Relaxed crystal structures

Gd3ScO6 (Cmc21), relaxed in r2SCAN+rVV10:
{"group": "Cmc2_1", "cell": {"a": 9.026, "b": 11.052, "c": 5.582}, "sites": [["Gd", "4a", 0, 0.1035, 0], ["Gd", "8b", 0.1991, 0.3877, 0.0535], ["Sc", "4a", 0, 0.3394, 0.5682], ["O", "4a", 0, 0.2771, 0.2282], ["O", "4a", 0, 0.4838, 0.8244], ["O", "8b", 0.1548, 0.2497, 0.7437], ["O", "8b", 0.1601, 0.0141, 0.2751]]}

BaFeF4 (Cmc21), relaxed in r2SCAN+rVV10:
{"group": "Cmc2_1", "cell": {"a": 4.3, "b": 14.683, "c": 5.621}, "sites": [["Ba", "4a", 0, 0.1478, 0], ["Fe", "4a", 0, 0.4106, 0.0294], ["F", "4a", 0, 0.0819, 0.5268], ["F", "4a", 0, 0.3016, 0.2386], ["F", "4a", 0, 0.3213, 0.7586], ["F", "4a", 0, 0.4688, 0.3828]]}

V3MoO6 (R3), relaxed in r2SCAN+rVV10:
{"group": "R3", "cell": {"a": 4.963, "c": 14.342}, "sites": [["V", "3a", 0, 0, 0], ["V", "3a", 0, 0, 0.1884], ["V", "3a", 0, 0, 0.5013], ["Mo", "3a", 0, 0, 0.687], ["O", "9b", 0.0005, 0.6776, 0.5929], ["O", "9b", 0.0062, 0.3149, 0.0954]]}

V3MoO6 (R32), relaxed in r2SCAN+rVV10:
{"group": "R32", "cell": {"a": 4.979, "c": 28.429}, "sites": [["Mo", "6c", 0, 0, 0.0458], ["V", "6c", 0, 0, 0.2008], ["V", "6c", 0, 0, 0.2952], ["V", "6c", 0, 0, 0.4533], ["O", "9d", 0.6625, 0, 0], ["O", "9e", 0.6874, 0, 0.5], ["O", "18f", 0.3112, -0.0033, 0.2487]]}
